Relaxed structures from a DFT study of SiMe3(NHSiMe3) adsorbed on bare Co(0001)

They can include metastable forms and reference structures, such as a clean host or a free molecule. Learned potentials proposed many of the starting structures, and made any amorphous part.

A slab (C6Co112H19NSi2, net moment 188.7 μB), relaxed in vdW-DF2 with the first 56 atoms held:
140
Lattice="13.4975 0 0 -6.7487 11.6892 0 0 0 31.065" pbc="T T F"
Co 3.856 0.556 5.177
Co 10.606 0.556 5.177
Co -0.483 1.392 5.177
Co 6.267 1.392 5.177
Co 1.928 2.226 5.177
Co 8.678 2.226 5.177
Co 4.339 3.062 5.177
Co 11.087 3.062 5.177
Co 0 3.897 5.177
Co 6.748 3.897 5.177
Co 2.411 4.731 5.177
Co 9.159 4.731 5.177
Co -1.928 5.566 5.177
Co 4.82 5.566 5.177
Co 0.482 6.402 5.177
Co 7.231 6.402 5.177
Co -3.856 7.236 5.177
Co 2.892 7.236 5.177
Co -1.447 8.071 5.177
Co 5.303 8.071 5.177
Co 0.964 8.906 5.177
Co 7.712 8.906 5.177
Co -3.375 9.741 5.177
Co 3.375 9.741 5.177
Co -0.964 10.576 5.177
Co 5.784 10.576 5.177
Co -5.303 11.411 5.177
Co 1.447 11.411 5.177
Co 5.303 0.279 7.249
Co 12.051 0.279 7.249
Co 0.964 1.113 7.249
Co 7.712 1.113 7.249
Co 3.375 1.948 7.249
Co 10.123 1.948 7.249
Co -0.964 2.783 7.249
Co 5.784 2.783 7.249
Co 1.447 3.618 7.249
Co 8.195 3.618 7.249
Co 3.856 4.453 7.249
Co 10.606 4.453 7.249
Co -0.483 5.288 7.249
Co 6.267 5.288 7.249
Co 1.928 6.123 7.249
Co 8.677 6.123 7.249
Co -2.411 6.957 7.249
Co 4.339 6.957 7.249
Co 0 7.793 7.249
Co 6.748 7.793 7.249
Co -4.339 8.628 7.249
Co 2.411 8.628 7.249
Co -1.928 9.462 7.249
Co 4.82 9.462 7.249
Co 0.483 10.298 7.249
Co 7.231 10.298 7.249
Co -3.856 11.133 7.249
Co 2.892 11.133 7.249
Co 3.866 0.556 9.362
Co 10.616 0.557 9.364
Co -0.473 1.393 9.365
Co 6.277 1.393 9.366
Co 1.937 2.227 9.363
Co 8.686 2.227 9.366
Co 4.349 3.063 9.363
Co 11.097 3.063 9.364
Co 0.01 3.897 9.366
Co 6.758 3.897 9.365
Co 2.419 4.733 9.363
Co 9.169 4.733 9.364
Co -1.918 5.567 9.366
Co 4.83 5.568 9.364
Co 0.492 6.402 9.365
Co 7.241 6.403 9.364
Co -3.846 7.237 9.365
Co 2.903 7.237 9.365
Co -1.436 8.072 9.365
Co 5.313 8.072 9.366
Co 0.974 8.906 9.365
Co 7.723 8.907 9.366
Co -3.365 9.741 9.365
Co 3.385 9.742 9.365
Co -0.954 10.576 9.364
Co 5.795 10.577 9.365
Co -5.293 11.411 9.365
Co 1.456 11.412 9.366
Co 5.309 0.278 11.358
Co 12.06 0.28 11.365
Co 0.97 1.115 11.362
Co 7.722 1.114 11.366
Co 3.382 1.948 11.355
Co 10.135 1.95 11.361
Co -0.956 2.785 11.365
Co 5.79 2.788 11.365
Co 1.454 3.62 11.362
Co 8.204 3.624 11.361
Co 3.866 4.457 11.359
Co 10.615 4.456 11.363
Co -0.473 5.29 11.365
Co 6.274 5.292 11.362
Co 1.937 6.126 11.362
Co 8.685 6.127 11.362
Co -2.402 6.96 11.365
Co 4.348 6.96 11.366
Co 0.009 7.793 11.365
Co 6.757 7.794 11.365
Co -4.33 8.63 11.365
Co 2.42 8.629 11.365
Co -1.919 9.463 11.364
Co 4.83 9.464 11.365
Co 0.491 10.296 11.361
Co 7.239 10.299 11.365
Co -3.849 11.133 11.364
Co 2.904 11.133 11.362
H 7.492 1.031 13.982
H 2.737 3.788 14.083
H 3.69 0.749 14.235
H 8.195 4.125 14.155
H 5.479 3.86 14.74
C 7.574 0.967 15.074
C 2.642 3.753 15.174
C 8.323 3.965 15.232
H 8.598 0.658 15.312
C 3.603 0.806 15.325
H 6.898 0.171 15.402
H 1.62 3.432 15.401
H 9.367 3.679 15.395
N 5.507 3.14 15.459
H 2.604 0.452 15.6
H 2.764 4.774 15.55
H 4.33 0.104 15.748
H 8.156 4.925 15.73
Si 3.91 2.575 15.938
Si 7.139 2.635 15.87
C 7.33 2.439 17.744
C 3.716 2.584 17.821
H 8.372 2.216 17.992
H 6.722 1.618 18.134
H 2.69 2.318 18.094
H 3.93 3.571 18.239
H 4.38 1.865 18.309
H 7.043 3.35 18.275

The free adsorbate (C6H19NSi2), relaxed in rev-vdW-DF2:
28
C6H19NSi2
Si 0.895 1.215 0.518
C -0.269 2.688 0.402
H -0.836 2.818 1.336
H 0.284 3.621 0.21
H -0.997 2.557 -0.413
C 2.099 1.49 1.932
H 1.573 1.556 2.898
H 2.657 2.43 1.799
H 2.831 0.671 2.001
C 1.822 1.063 -1.11
H 1.141 0.88 -1.955
H 2.549 0.237 -1.079
H 2.372 1.991 -1.329
C -1.981 -2.381 0.878
Si -0.883 -1.312 -0.207
C -1.929 -0.281 -1.38
C 0.24 -2.419 -1.233
N 0.032 -0.264 0.842
H -1.384 -2.975 1.588
H -2.568 -3.088 0.271
H -2.688 -1.77 1.458
H -2.635 0.358 -0.827
H -1.31 0.372 -2.014
H -2.512 -0.929 -2.051
H -0.345 -3.088 -1.885
H 0.873 -3.046 -0.587
H 0.906 -1.825 -1.876
H 0.064 -0.567 1.815

The free adsorbate (C6H19NSi2), relaxed in vdW-DF2:
28
C6H19NSi2
Si 0.904 1.228 0.522
C -0.27 2.713 0.416
H -0.829 2.839 1.348
H 0.278 3.641 0.226
H -0.998 2.586 -0.39
C 2.119 1.497 1.946
H 1.6 1.55 2.908
H 2.669 2.434 1.822
H 2.85 0.686 2.005
C 1.836 1.088 -1.121
H 1.158 0.911 -1.961
H 2.559 0.268 -1.099
H 2.382 2.012 -1.335
C -2.001 -2.394 0.887
Si -0.892 -1.326 -0.211
C -1.943 -0.294 -1.402
C 0.239 -2.45 -1.236
N 0.033 -0.263 0.836
H -1.411 -2.976 1.602
H -2.579 -3.105 0.289
H -2.708 -1.783 1.454
H -2.644 0.347 -0.86
H -1.327 0.35 -2.037
H -2.524 -0.942 -2.065
H -0.341 -3.116 -1.883
H 0.864 -3.072 -0.59
H 0.906 -1.865 -1.876
H 0.069 -0.566 1.804

A slab (C6Co112H19NSi2, net moment 185.4 μB), relaxed in rev-vdW-DF2 with the first 56 atoms held:
140
Lattice="13.0856 0 0 -6.5428 11.3324 0 0 0 30.117" pbc="T T F"
Co 3.738 0.539 5.019
Co 10.282 0.539 5.019
Co -0.468 1.349 5.019
Co 6.076 1.349 5.019
Co 1.869 2.158 5.019
Co 8.413 2.158 5.019
Co 4.206 2.969 5.019
Co 10.749 2.969 5.019
Co 0 3.778 5.019
Co 6.542 3.778 5.019
Co 2.337 4.587 5.019
Co 8.879 4.587 5.019
Co -1.869 5.396 5.019
Co 4.673 5.396 5.019
Co 0.468 6.206 5.019
Co 7.01 6.206 5.019
Co -3.739 7.015 5.019
Co 2.804 7.015 5.019
Co -1.402 7.824 5.019
Co 5.141 7.824 5.019
Co 0.935 8.634 5.019
Co 7.477 8.634 5.019
Co -3.272 9.444 5.019
Co 3.272 9.444 5.019
Co -0.935 10.253 5.019
Co 5.608 10.253 5.019
Co -5.141 11.063 5.019
Co 1.402 11.063 5.019
Co 5.141 0.27 7.028
Co 11.683 0.27 7.028
Co 0.935 1.079 7.028
Co 7.477 1.079 7.028
Co 3.272 1.888 7.028
Co 9.814 1.888 7.028
Co -0.935 2.698 7.028
Co 5.608 2.698 7.028
Co 1.402 3.508 7.028
Co 7.945 3.508 7.028
Co 3.738 4.317 7.028
Co 10.282 4.317 7.028
Co -0.468 5.127 7.028
Co 6.076 5.127 7.028
Co 1.869 5.936 7.028
Co 8.413 5.936 7.028
Co -2.337 6.745 7.028
Co 4.206 6.745 7.028
Co 0 7.555 7.028
Co 6.542 7.555 7.028
Co -4.206 8.364 7.028
Co 2.337 8.364 7.028
Co -1.869 9.174 7.028
Co 4.673 9.174 7.028
Co 0.468 9.984 7.028
Co 7.01 9.984 7.028
Co -3.739 10.793 7.028
Co 2.804 10.793 7.028
Co 3.769 0.536 9.098
Co 10.289 0.541 9.072
Co -0.46 1.349 9.072
Co 6.068 1.335 9.106
Co 1.874 2.158 9.069
Co 8.415 2.158 9.065
Co 4.214 2.972 9.066
Co 10.753 2.975 9.078
Co 0.006 3.784 9.078
Co 6.551 3.777 9.067
Co 2.342 4.589 9.072
Co 8.893 4.586 9.078
Co -1.862 5.396 9.092
Co 4.679 5.4 9.071
Co 0.47 6.2 9.078
Co 7.017 6.207 9.069
Co -3.726 7.014 9.075
Co 2.808 7.015 9.071
Co -1.402 7.826 9.06
Co 5.147 7.825 9.075
Co 0.938 8.634 9.06
Co 7.483 8.633 9.071
Co -3.263 9.442 9.053
Co 3.279 9.444 9.072
Co -0.94 10.273 9.101
Co 5.616 10.254 9.074
Co -5.134 11.067 9.068
Co 1.408 11.061 9.073
Co 11.687 0.267 11.02
Co 0.947 1.077 11.021
Co 7.504 1.087 11.009
Co 3.26 1.902 10.995
Co 9.827 1.891 11.005
Co -0.916 2.671 11.001
Co 5.611 2.719 11.006
Co 1.407 3.51 11.013
Co 7.953 3.511 11
Co 3.737 4.325 11.009
Co 6.078 5.135 11.01
Co 1.876 5.938 11.012
Co 8.391 5.945 10.999
Co 4.213 6.748 11.019
Co 0.015 7.578 10.985
Co 6.545 7.563 11.019
Co -4.197 8.367 10.999
Co 2.35 8.363 11.007
Co -1.875 9.171 11.021
Co 4.679 9.174 11.021
Co 0.479 9.982 11.008
Co 7.01 9.985 11.015
Co -3.745 10.781 10.99
Co 2.816 10.789 11.011
Co 10.282 4.313 11.068
Co -0.455 5.125 11.068
Co -2.33 6.755 11.057
Co 5.161 0.29 11.229
C -1.861 5.388 12.659
H -2.528 4.601 13.092
H -0.843 5.193 13.084
H -2.202 6.355 13.099
Si -1.709 9.781 13.216
N 4.936 0.266 13.34
H 3.964 0.614 13.376
H 8.059 1.214 13.431
H 5.784 3.436 13.415
H 0.754 9.358 13.679
H -4.124 9.863 13.923
H -0.261 7.956 14.043
C -0.209 9.055 14.12
H -3.447 8.247 14.178
H 4.287 3.172 14.339
C -3.225 9.322 14.26
C 7.681 0.978 14.443
C 5.378 3.016 14.354
Si 5.833 1.216 14.578
H 1.469 11.295 14.696
H 8.175 1.679 15.137
H 5.793 3.615 15.18
H -0.212 9.319 15.19
H -3.042 9.562 15.321
C 5.224 0.671 16.273
H 4.133 0.792 16.359
H -1.075 10.956 16.498
H 5.689 1.295 17.052

A slab (C6Co112H19NSi2, net moment 187.9 μB), relaxed in vdW-DF2 with the first 56 atoms held:
140
Lattice="13.4975 0 0 -6.7487 11.6892 0 0 0 31.065" pbc="T T F"
Co 3.856 0.556 5.177
Co 10.606 0.556 5.177
Co -0.483 1.392 5.177
Co 6.267 1.392 5.177
Co 1.928 2.226 5.177
Co 8.678 2.226 5.177
Co 4.339 3.062 5.177
Co 11.087 3.062 5.177
Co 0 3.897 5.177
Co 6.748 3.897 5.177
Co 2.411 4.731 5.177
Co 9.159 4.731 5.177
Co -1.928 5.566 5.177
Co 4.82 5.566 5.177
Co 0.482 6.402 5.177
Co 7.231 6.402 5.177
Co -3.856 7.236 5.177
Co 2.892 7.236 5.177
Co -1.447 8.071 5.177
Co 5.303 8.071 5.177
Co 0.964 8.906 5.177
Co 7.712 8.906 5.177
Co -3.375 9.741 5.177
Co 3.375 9.741 5.177
Co -0.964 10.576 5.177
Co 5.784 10.576 5.177
Co -5.303 11.411 5.177
Co 1.447 11.411 5.177
Co 5.303 0.279 7.249
Co 12.051 0.279 7.249
Co 0.964 1.113 7.249
Co 7.712 1.113 7.249
Co 3.375 1.948 7.249
Co 10.123 1.948 7.249
Co -0.964 2.783 7.249
Co 5.784 2.783 7.249
Co 1.447 3.618 7.249
Co 8.195 3.618 7.249
Co 3.856 4.453 7.249
Co 10.606 4.453 7.249
Co -0.483 5.288 7.249
Co 6.267 5.288 7.249
Co 1.928 6.123 7.249
Co 8.677 6.123 7.249
Co -2.411 6.957 7.249
Co 4.339 6.957 7.249
Co 0 7.793 7.249
Co 6.748 7.793 7.249
Co -4.339 8.628 7.249
Co 2.411 8.628 7.249
Co -1.928 9.462 7.249
Co 4.82 9.462 7.249
Co 0.483 10.298 7.249
Co 7.231 10.298 7.249
Co -3.856 11.133 7.249
Co 2.892 11.133 7.249
Co 0.97 8.905 9.339
Co -3.356 9.737 9.35
Co -5.295 11.414 9.35
Co 3.893 0.554 9.392
Co 10.615 0.559 9.359
Co -0.473 1.391 9.357
Co 6.258 1.372 9.398
Co 1.934 2.225 9.353
Co 8.682 2.227 9.35
Co 4.348 3.066 9.352
Co 11.092 3.072 9.37
Co 0.006 3.906 9.371
Co 6.761 3.896 9.352
Co 2.417 4.733 9.359
Co 9.178 4.73 9.371
Co -1.919 5.566 9.382
Co 4.828 5.57 9.361
Co 0.483 6.392 9.37
Co 7.238 6.401 9.354
Co -3.839 7.232 9.366
Co 2.898 7.235 9.359
Co -1.45 8.077 9.361
Co 5.31 8.072 9.363
Co 7.721 8.903 9.355
Co 3.384 9.742 9.36
Co -0.976 10.592 9.407
Co 5.794 10.576 9.363
Co 1.455 11.412 9.354
Co 7.742 1.122 11.346
Co 3.365 1.963 11.337
Co 10.137 1.952 11.348
Co -0.941 2.746 11.342
Co 5.789 2.804 11.344
Co 8.203 3.62 11.345
Co 8.646 6.131 11.34
Co 0.024 7.822 11.319
Co -4.33 8.626 11.335
Co 2.428 8.625 11.349
Co 0.507 10.298 11.334
Co -3.87 11.122 11.32
Co 12.056 0.274 11.363
Co 0.981 1.11 11.361
Co 1.451 3.621 11.355
Co 3.856 4.459 11.353
Co 10.612 4.452 11.422
Co -0.476 5.288 11.423
Co 6.268 5.293 11.356
Co 1.934 6.122 11.354
Co -2.402 6.96 11.407
Co 4.345 6.959 11.364
Co 6.75 7.802 11.361
Co -1.933 9.459 11.433
Co 4.827 9.462 11.365
Co 7.231 10.298 11.356
Co 2.907 11.131 11.354
Co 5.329 0.295 11.602
C -1.918 5.544 13.175
H -2.575 4.764 13.585
H -0.913 5.359 13.583
H -2.264 6.5 13.59
Si -1.823 10.002 13.72
H 4.096 0.504 13.843
N 5.051 0.135 13.872
H 5.83 3.333 14.05
H 8.158 1.193 14.053
H 0.632 9.549 14.235
H -4.26 10.031 14.409
H -0.382 8.142 14.53
C -0.332 9.23 14.636
H -3.56 8.433 14.655
C -3.362 9.505 14.742
H 4.336 3.021 14.938
C 7.779 0.877 15.03
C 5.423 2.89 14.964
Si 5.91 1.078 15.157
H 1.363 11.541 15.202
H -0.362 9.461 15.706
H 8.255 1.512 15.784
H 5.806 3.471 15.809
H -3.195 9.736 15.801
C 5.311 0.489 16.858
H 4.223 0.573 16.945
H -1.165 11.14 17.064
H 5.753 1.109 17.644
